Relaxed structures: R-3m B13C2(01-12) on Cmce CoGe2(201)

3 cells of B13C2(01-12) on 2 of CoGe2(201), with [2-1-10] along [010]; the film is strained by −0.2% and −1.1% in the plane and +0.4% along its normal. The learned potential PET-MAD placed the film on the substrate, for up to three pairs of terminations. DFT then relaxed up to 6 Å on each side of the interface, with the rest of the substrate held and the rest of the film rigid, and the same atoms of each slab alone.

The strained slab of R-3m B13C2(01-12) alone (117 B and 18 C atoms), relaxed in r2SCAN+rVV10:
135
Lattice="5.5821 0 0 0 15.5002 0 0 0 24" pbc="T T F"
C 3.555 0.954 6.545
C 3.555 6.121 6.545
C 3.555 11.288 6.545
B 2.199 0.586 7.073
B 4.913 0.584 7.072
B 2.198 5.753 7.073
B 4.913 5.751 7.072
B 2.199 10.919 7.073
B 4.913 10.918 7.072
B 3.559 2.211 7.229
B 3.559 7.377 7.23
B 3.559 12.544 7.23
B 0.762 1.498 7.489
B 0.763 6.664 7.489
B 0.763 11.831 7.489
B 0.766 3.146 7.654
B 0.766 8.313 7.654
B 0.766 13.48 7.654
B 2.193 4.181 7.966
B 4.918 4.182 7.966
B 2.193 9.347 7.966
B 4.918 9.348 7.966
B 2.193 14.514 7.966
B 4.918 14.515 7.966
C 3.556 3.405 8.117
C 3.556 8.572 8.117
C 3.556 13.738 8.117
B 1.643 0.543 8.732
B 5.467 0.543 8.733
B 1.643 5.71 8.732
B 5.467 5.71 8.733
B 1.643 10.876 8.732
B 5.467 10.877 8.733
B 0.764 4.183 8.985
B 0.764 9.35 8.985
B 0.764 14.517 8.985
B 3.554 2.699 9.712
B 3.554 7.866 9.712
B 3.554 13.033 9.712
B 2.671 1.16 9.974
B 4.441 1.163 9.976
B 2.671 6.327 9.974
B 4.441 6.33 9.976
B 2.67 11.494 9.974
B 4.441 11.497 9.976
C 0.765 3.368 10.34
C 0.765 8.535 10.34
C 0.765 13.701 10.34
B 2.132 2.677 10.762
B 4.978 2.682 10.761
B 2.132 7.844 10.762
B 4.978 7.848 10.761
B 2.132 13.01 10.762
B 4.978 13.015 10.761
B 3.556 0.2 11.201
B 0.779 4.512 11.214
B 3.556 5.367 11.201
B 0.779 9.679 11.214
B 3.556 10.534 11.201
B 0.779 14.845 11.214
B 3.549 3.648 11.28
B 3.549 8.815 11.28
B 3.549 13.982 11.28
B 2.119 1.166 11.683
B 4.993 1.178 11.686
B 2.119 6.333 11.683
B 4.993 6.345 11.686
B 2.119 11.5 11.683
B 4.993 11.512 11.686
C 0.764 0.45 12.136
C 0.764 5.616 12.136
C 0.764 10.783 12.136
B 2.663 2.677 12.484
B 4.457 2.664 12.485
B 2.663 7.844 12.484
B 4.457 7.831 12.485
B 2.663 13.011 12.484
B 4.457 12.998 12.485
B 3.551 1.117 12.716
B 3.551 6.283 12.716
B 3.551 11.45 12.716
B 0.763 4.86 13.526
B 0.763 10.027 13.526
B 0.763 15.194 13.526
B 1.667 3.314 13.721
B 5.445 3.314 13.717
B 1.667 8.48 13.721
B 5.445 8.481 13.717
B 1.667 13.647 13.721
B 5.445 13.647 13.717
C 3.554 0.4 14.164
C 3.554 5.567 14.164
C 3.554 10.734 14.164
B 2.197 4.815 14.491
B 4.913 4.818 14.492
B 2.197 9.982 14.491
B 4.913 9.985 14.492
B 2.197 15.149 14.491
B 4.913 15.152 14.492
B 0.757 0.63 15.023
B 0.763 2.331 14.964
B 0.757 5.797 15.023
B 0.763 7.498 14.964
B 0.757 10.964 15.023
B 0.763 12.665 14.964
B 3.604 1.194 15.43
B 2.199 3.311 15.418
B 4.906 3.334 15.416
B 3.604 6.36 15.43
B 2.199 8.478 15.418
B 4.906 8.5 15.416
B 3.604 11.527 15.43
B 2.199 13.645 15.418
B 4.906 13.667 15.416
C 3.544 2.694 15.914
C 3.544 7.86 15.914
C 3.544 13.027 15.914
B 1.629 4.823 16.243
B 1.629 9.99 16.243
B 1.629 15.157 16.243
B 0.753 3.373 16.305
B 5.463 4.824 16.265
B 0.753 8.54 16.305
B 5.463 9.991 16.265
B 0.753 13.706 16.305
B 5.463 15.158 16.265
B 2.931 0.106 17.083
B 3.886 1.866 17.061
B 2.931 5.273 17.083
B 3.886 7.033 17.061
B 2.931 10.439 17.083
B 3.886 12.2 17.061
B 4.408 0.426 17.324
B 4.408 5.593 17.324
B 4.408 10.76 17.324
